Relaxed surfaces of TaIr4W3 (Pmm2)

Miller indices refer to the conventional cell with roughly a = 9.0 Å, b = 2.8 Å, c = 4.8 Å. A slab's termination, or an adsorbate's site, needn't be the most stable one. Unless it was free, the lattice is the bulk crystal's, which may come from another functional.

A (001) slab (8 Ir, 2 Ta and 6 W atoms), relaxed in r2SCAN with the first 8 atoms held:
16
Lattice="2.7805 0 0 0 9.0078 0 0 0 22.8514" pbc="T T F"
Ir 0 2.294 6.287
Ir 0 6.713 6.287
Ta 1.39 0 6.877
W 1.39 4.504 6.967
W 1.39 2.286 8.607
W 1.39 6.722 8.607
Ir 0 0 9.26
Ir 0 4.504 9.322
Ir 0 2.288 11.047
Ir 0 6.72 11.047
Ta 1.39 0 11.717
W 1.39 4.504 11.789
W 1.39 2.279 13.427
W 1.39 6.728 13.427
Ir 0 0 14.027
Ir 0 4.504 14.074

A (001) slab with H2O added as an adsorbate (2 H, 24 Ir, 1 O, 6 Ta and 18 W atoms), relaxed in r2SCAN with the first 24 atoms held:
51
Lattice="8.3416 0 0 0 9.0078 0 0 0 22.8514" pbc="T T F"
Ir 0 4.504 6.3
Ir 2.781 4.504 6.3
Ir 5.561 4.504 6.3
Ir 0 0 6.356
Ir 2.781 0 6.356
Ir 5.561 0 6.356
W 1.39 2.28 6.946
W 4.171 2.28 6.946
W 6.951 2.28 6.946
W 1.39 6.728 6.946
W 4.171 6.728 6.946
W 6.951 6.728 6.946
W 1.39 4.504 8.589
W 4.171 4.504 8.589
W 6.951 4.504 8.589
Ta 1.39 0 8.674
Ta 4.171 0 8.674
Ta 6.951 0 8.674
Ir 0 2.283 9.322
Ir 2.781 2.283 9.322
Ir 5.561 2.283 9.322
Ir 0 6.725 9.322
Ir 2.781 6.725 9.322
Ir 5.561 6.725 9.322
Ir 0 4.498 11.045
Ir 2.779 4.508 11.049
Ir 5.563 4.508 11.049
Ir 0 0.004 11.119
Ir 2.78 9.001 11.123
Ir 5.562 9.001 11.123
W 1.391 2.268 11.778
W 4.171 2.274 11.761
W 6.95 2.268 11.778
W 1.371 6.728 11.782
W 4.171 6.742 11.788
W 6.971 6.728 11.782
W 4.171 4.445 13.4
W 1.395 4.536 13.396
W 6.947 4.536 13.396
Ta 4.171 0.057 13.516
Ta 1.4 8.995 13.492
Ta 6.942 8.995 13.492
Ir 0 2.287 14.08
Ir 2.763 2.305 14.102
Ir 5.579 2.305 14.102
Ir 2.8 6.719 14.083
Ir 5.542 6.719 14.083
Ir 0 6.688 14.167
O 0 6.998 16.503
H 0.77 7.56 16.667
H 7.572 7.56 16.667

A (001) slab with H2O added as an adsorbate (2 H, 24 Ir, 1 O, 6 Ta and 18 W atoms), relaxed in r2SCAN with the first 24 atoms held:
51
Lattice="8.3416 0 0 0 9.0078 0 0 0 22.8514" pbc="T T F"
Ir 0 4.504 6.3
Ir 2.781 4.504 6.3
Ir 5.561 4.504 6.3
Ir 0 0 6.356
Ir 2.781 0 6.356
Ir 5.561 0 6.356
W 1.39 2.28 6.946
W 4.171 2.28 6.946
W 6.951 2.28 6.946
W 1.39 6.728 6.946
W 4.171 6.728 6.946
W 6.951 6.728 6.946
W 1.39 4.504 8.589
W 4.171 4.504 8.589
W 6.951 4.504 8.589
Ta 1.39 0 8.674
Ta 4.171 0 8.674
Ta 6.951 0 8.674
Ir 0 2.283 9.322
Ir 2.781 2.283 9.322
Ir 5.561 2.283 9.322
Ir 0 6.725 9.322
Ir 2.781 6.725 9.322
Ir 5.561 6.725 9.322
Ir 2.781 4.505 11.04
Ir 5.563 4.505 11.048
Ir 8.34 4.504 11.048
Ir 2.781 9.006 11.115
Ir 5.572 9.006 11.139
Ir 8.331 9.006 11.139
W 1.396 2.277 11.76
W 4.166 2.277 11.761
W 6.952 2.252 11.787
W 1.394 6.73 11.767
W 4.169 6.729 11.767
W 6.951 6.75 11.786
W 1.388 4.498 13.397
W 4.172 4.502 13.397
W 6.952 4.504 13.396
Ta 1.397 0.007 13.488
Ta 4.161 0.005 13.489
Ta 6.951 8.997 13.657
Ir 0.016 2.32 14.073
Ir 2.781 2.291 14.088
Ir 5.545 2.32 14.072
Ir 0.02 6.683 14.073
Ir 2.78 6.72 14.086
Ir 5.541 6.681 14.076
O 6.948 8.943 16.015
H 7.733 0.436 16.289
H 6.177 0.458 16.288

A (001) slab with H2O added as an adsorbate (2 H, 24 Ir, 1 O, 6 Ta and 18 W atoms), relaxed in r2SCAN with the first 24 atoms held:
51
Lattice="8.3416 0 0 0 9.0078 0 0 0 22.8514" pbc="T T F"
Ir 0 2.294 6.287
Ir 2.781 2.294 6.287
Ir 5.561 2.294 6.287
Ir 0 6.713 6.287
Ir 2.781 6.713 6.287
Ir 5.561 6.713 6.287
Ta 1.39 0 6.877
Ta 4.171 0 6.877
Ta 6.951 0 6.877
W 1.39 4.504 6.967
W 4.171 4.504 6.967
W 6.951 4.504 6.967
W 1.39 2.286 8.607
W 4.171 2.286 8.607
W 6.951 2.286 8.607
W 1.39 6.722 8.607
W 4.171 6.722 8.607
W 6.951 6.722 8.607
Ir 0 0 9.26
Ir 2.781 0 9.26
Ir 5.561 0 9.26
Ir 0 4.504 9.322
Ir 2.781 4.504 9.322
Ir 5.561 4.504 9.322
Ir 5.561 2.291 11.042
Ir 0.003 2.29 11.054
Ir 2.778 2.29 11.054
Ir 0.006 6.716 11.06
Ir 2.774 6.716 11.06
Ir 5.561 6.715 11.056
Ta 4.172 0.005 11.703
Ta 6.95 0.005 11.703
Ta 1.39 8.98 11.728
W 1.39 4.528 11.8
W 4.169 4.498 11.784
W 6.953 4.498 11.784
W 1.39 2.285 13.425
W 4.182 2.271 13.421
W 6.94 2.271 13.421
W 4.197 6.735 13.416
W 6.925 6.735 13.416
W 1.39 6.702 13.521
Ir 2.792 0.033 14.019
Ir 8.33 0.033 14.019
Ir 5.561 9.002 14.024
Ir 2.803 4.459 14.076
Ir 5.561 4.513 14.07
Ir 8.32 4.459 14.076
O 1.39 6.663 15.898
H 0.613 7.19 16.144
H 2.167 7.19 16.144

A (001) slab with NH3 added as an adsorbate (3 H, 24 Ir, 1 N, 6 Ta and 18 W atoms), relaxed in r2SCAN with the first 24 atoms held:
52
Lattice="8.3416 0 0 0 9.0078 0 0 0 22.8514" pbc="T T F"
Ir 0 4.504 6.3
Ir 2.781 4.504 6.3
Ir 5.561 4.504 6.3
Ir 0 0 6.356
Ir 2.781 0 6.356
Ir 5.561 0 6.356
W 1.39 2.28 6.946
W 4.171 2.28 6.946
W 6.951 2.28 6.946
W 1.39 6.728 6.946
W 4.171 6.728 6.946
W 6.951 6.728 6.946
W 1.39 4.504 8.589
W 4.171 4.504 8.589
W 6.951 4.504 8.589
Ta 1.39 0 8.674
Ta 4.171 0 8.674
Ta 6.951 0 8.674
Ir 0 2.283 9.322
Ir 2.781 2.283 9.322
Ir 5.561 2.283 9.322
Ir 0 6.725 9.322
Ir 2.781 6.725 9.322
Ir 5.561 6.725 9.322
Ir 0.001 4.52 11.041
Ir 2.78 4.498 11.048
Ir 5.563 4.5 11.047
Ir 2.779 0.009 11.125
Ir 5.563 0.008 11.124
Ir 0 9 11.12
W 1.365 2.284 11.775
W 4.169 2.265 11.793
W 6.972 2.285 11.772
W 1.391 6.741 11.784
W 4.17 6.73 11.752
W 6.948 6.741 11.785
W 1.396 4.447 13.397
W 6.953 4.44 13.397
W 4.175 4.6 13.405
Ta 1.406 0.032 13.494
Ta 6.947 0.039 13.493
Ta 4.176 8.917 13.522
Ir 2.813 2.284 14.076
Ir 5.529 2.284 14.077
Ir 2.752 6.701 14.104
Ir 5.591 6.702 14.103
Ir 8.34 6.727 14.07
Ir 0.001 2.333 14.219
N 0.02 2.031 16.412
H 0.85 1.526 16.703
H 7.542 1.517 16.715
H 0.018 2.938 16.864

A (001) slab with NH3 added as an adsorbate (3 H, 24 Ir, 1 N, 6 Ta and 18 W atoms), relaxed in r2SCAN with the first 24 atoms held:
52
Lattice="8.3416 0 0 0 9.0078 0 0 0 22.8514" pbc="T T F"
Ir 0 2.294 6.287
Ir 2.781 2.294 6.287
Ir 5.561 2.294 6.287
Ir 0 6.713 6.287
Ir 2.781 6.713 6.287
Ir 5.561 6.713 6.287
Ta 1.39 0 6.877
Ta 4.171 0 6.877
Ta 6.951 0 6.877
W 1.39 4.504 6.967
W 4.171 4.504 6.967
W 6.951 4.504 6.967
W 1.39 2.286 8.607
W 4.171 2.286 8.607
W 6.951 2.286 8.607
W 1.39 6.722 8.607
W 4.171 6.722 8.607
W 6.951 6.722 8.607
Ir 0 0 9.26
Ir 2.781 0 9.26
Ir 5.561 0 9.26
Ir 0 4.504 9.322
Ir 2.781 4.504 9.322
Ir 5.561 4.504 9.322
Ir 0 2.297 11.035
Ir 2.779 2.286 11.047
Ir 5.563 2.285 11.047
Ir 0 6.723 11.052
Ir 2.778 6.724 11.05
Ir 5.563 6.725 11.05
Ta 1.378 0.007 11.73
Ta 4.172 0.003 11.723
Ta 6.968 0.007 11.735
W 1.391 4.512 11.79
W 4.171 4.5 11.774
W 6.952 4.512 11.788
W 1.372 2.221 13.418
W 6.96 2.233 13.42
W 4.166 2.327 13.431
W 1.411 6.725 13.419
W 4.167 6.679 13.428
W 6.926 6.713 13.421
Ir 2.803 8.985 14.032
Ir 5.542 8.986 14.031
Ir 0.001 0.06 14.148
Ir 0.002 4.501 14.066
Ir 2.767 4.491 14.082
Ir 5.573 4.49 14.084
H 8.331 7.338 16.32
N 8.332 8.354 16.278
H 0.814 8.695 16.759
H 7.504 8.696 16.752

A (100) slab (4 Ir, 1 Ta and 3 W atoms), relaxed in r2SCAN with the first 4 atoms held:
8
Lattice="2.7805 0 0 0 4.8293 0 0 0 21.6247" pbc="T T F"
Ir 0 1.466 6.299
Ta 1.39 3.899 6.259
W 1.39 0.86 8.486
Ir 0 3.282 8.483
Ir 0 1.585 10.719
W 1.39 4.017 10.76
W 1.39 0.838 12.829
Ir 0 3.3 12.899

A (100) slab with H2O added as an adsorbate (2 H, 16 Ir, 1 O, 4 Ta and 12 W atoms), relaxed in r2SCAN with the first 16 atoms held:
35
Lattice="5.5611 4.8293 0 -5.5611 4.8293 0 0 0 21.6247" pbc="T T F"
Ir -2.781 3.294 6.263
Ir 0 3.294 6.263
Ir 2.781 3.294 6.263
W -4.171 5.654 6.321
W -1.39 5.654 6.321
W 1.39 5.654 6.321
W 4.171 5.654 6.321
Ir 0 8.124 6.263
Ir 0 1.575 8.421
W -4.171 4.016 8.421
W -1.39 4.016 8.421
W 1.39 4.016 8.421
W 4.171 4.016 8.421
Ir -2.781 6.404 8.421
Ir 0 6.404 8.421
Ir 2.781 6.404 8.421
Ir -2.791 3.269 10.64
Ir 0.009 8.101 10.645
Ir 0.02 3.283 10.663
Ir 2.763 3.286 10.666
W -4.169 5.681 10.71
W -1.391 5.69 10.687
W 1.387 5.674 10.713
W 4.173 5.687 10.685
Ta -1.375 3.892 12.818
Ta 4.158 3.884 12.837
Ir -0.017 1.445 12.874
Ta -4.176 3.912 12.91
Ir -2.77 6.272 12.875
Ir 0.002 6.298 12.872
Ir 2.78 6.304 12.863
Ta 1.395 3.877 13.068
O 1.35 3.615 15.302
H 1.036 2.705 15.437
H 0.681 4.215 15.661

A (100) slab with H2O added as an adsorbate (2 H, 16 Ir, 1 O, 4 Ta and 12 W atoms), relaxed in r2SCAN with the first 16 atoms held:
35
Lattice="5.5611 4.8293 0 -5.5611 4.8293 0 0 0 21.6247" pbc="T T F"
Ir -2.781 3.294 6.263
Ir 0 3.294 6.263
Ir 2.781 3.294 6.263
W -4.171 5.654 6.321
W -1.39 5.654 6.321
W 1.39 5.654 6.321
W 4.171 5.654 6.321
Ir 0 8.124 6.263
Ir 0 1.575 8.421
W -4.171 4.016 8.421
W -1.39 4.016 8.421
W 1.39 4.016 8.421
W 4.171 4.016 8.421
Ir -2.781 6.404 8.421
Ir 0 6.404 8.421
Ir 2.781 6.404 8.421
Ir -2.78 3.281 10.643
Ir 0.005 3.273 10.656
Ir 2.781 3.283 10.67
W -4.179 5.688 10.681
W -1.382 5.688 10.682
W 1.387 5.676 10.709
W 4.174 5.676 10.709
Ir -0.005 8.102 10.655
Ir -2.781 6.208 12.845
Ir 2.78 6.368 12.85
Ir -0.006 1.444 12.884
Ta -4.225 3.884 12.868
Ta -1.336 3.884 12.869
Ta 1.433 3.886 12.94
Ta 4.127 3.886 12.94
Ir 0.005 6.274 12.884
O 2.786 3.818 14.944
H 2.787 3.022 15.499
H 2.786 4.63 15.472

A (100) slab with H2O added as an adsorbate (2 H, 16 Ir, 1 O, 4 Ta and 12 W atoms), relaxed in r2SCAN with the first 16 atoms held:
35
Lattice="5.5611 4.8293 0 -5.5611 4.8293 0 0 0 21.6247" pbc="T T F"
Ir 0 1.466 6.299
Ta -4.171 3.899 6.259
Ta -1.39 3.899 6.259
Ta 1.39 3.899 6.259
Ta 4.171 3.899 6.259
Ir -2.781 6.295 6.299
Ir 0 6.295 6.299
Ir 2.781 6.295 6.299
Ir -2.781 3.282 8.483
Ir 0 3.282 8.483
Ir 2.781 3.282 8.483
W -4.171 5.689 8.486
W -1.39 5.689 8.486
W 1.39 5.689 8.486
W 4.171 5.689 8.486
Ir 0 8.111 8.483
Ir -0.008 1.581 10.729
W -4.17 4.018 10.745
W 1.39 4.02 10.746
Ir -2.78 6.417 10.717
Ir 0.002 6.415 10.718
Ir 2.787 6.411 10.728
W -1.389 4.015 10.754
W 4.173 4.028 10.777
W -4.161 5.665 12.819
W -1.388 5.653 12.835
W 1.377 5.668 12.823
Ir -2.789 3.315 12.899
Ir 0.012 3.314 12.899
Ir 2.775 3.275 12.892
W 4.167 5.707 12.89
Ir 0.012 8.108 12.895
O 4.164 5.643 15.177
H 4.687 4.855 15.39
H -0.88 1.585 15.455

A (100) slab with NH3 added as an adsorbate (3 H, 16 Ir, 1 N, 4 Ta and 12 W atoms), relaxed in r2SCAN with the first 16 atoms held:
36
Lattice="5.5611 4.8293 0 -5.5611 4.8293 0 0 0 21.6247" pbc="T T F"
Ir -2.781 3.294 6.263
Ir 0 3.294 6.263
Ir 2.781 3.294 6.263
W -4.171 5.654 6.321
W -1.39 5.654 6.321
W 1.39 5.654 6.321
W 4.171 5.654 6.321
Ir 0 8.124 6.263
Ir 0 1.575 8.421
W -4.171 4.016 8.421
W -1.39 4.016 8.421
W 1.39 4.016 8.421
W 4.171 4.016 8.421
Ir -2.781 6.404 8.421
Ir 0 6.404 8.421
Ir 2.781 6.404 8.421
Ir -2.792 3.269 10.64
Ir 0.011 8.097 10.641
Ir 0.02 3.286 10.665
Ir 2.76 3.286 10.664
W -4.171 5.68 10.712
W -1.393 5.689 10.684
W 1.39 5.674 10.718
W 4.174 5.69 10.684
Ta -1.374 3.892 12.822
Ta 4.155 3.892 12.82
Ir -0.017 1.443 12.873
Ta -4.17 3.911 12.912
Ir -2.764 6.274 12.873
Ir 0 6.297 12.872
Ir 2.781 6.298 12.872
Ta 1.391 3.869 13.111
N 1.402 3.678 15.385
H 0.575 3.182 15.705
H 2.218 3.158 15.693
H 1.418 4.604 15.8

A (100) slab with NH3 added as an adsorbate (3 H, 16 Ir, 1 N, 4 Ta and 12 W atoms), relaxed in r2SCAN with the first 16 atoms held:
36
Lattice="5.5611 4.8293 0 -5.5611 4.8293 0 0 0 21.6247" pbc="T T F"
Ir 0 1.466 6.299
Ta -4.171 3.899 6.259
Ta -1.39 3.899 6.259
Ta 1.39 3.899 6.259
Ta 4.171 3.899 6.259
Ir -2.781 6.295 6.299
Ir 0 6.295 6.299
Ir 2.781 6.295 6.299
Ir -2.781 3.282 8.483
Ir 0 3.282 8.483
Ir 2.781 3.282 8.483
W -4.171 5.689 8.486
W -1.39 5.689 8.486
W 1.39 5.689 8.486
W 4.171 5.689 8.486
Ir 0 8.111 8.483
Ir -0.009 1.58 10.729
W -4.17 4.018 10.744
W 1.389 4.018 10.744
Ir -2.78 6.417 10.714
Ir -0.001 6.417 10.715
Ir 2.789 6.409 10.729
W -1.39 4.015 10.758
W 4.171 4.028 10.778
W -4.158 5.67 12.818
W -1.389 5.65 12.837
W 1.377 5.671 12.817
Ir -2.796 3.319 12.903
Ir 0.015 3.319 12.902
Ir 2.77 3.277 12.89
W 4.17 5.712 12.919
Ir 0.011 8.106 12.889
N 4.173 5.663 15.199
H 4.951 5.108 15.54
H -1.304 1.78 15.558
H 3.314 5.252 15.551
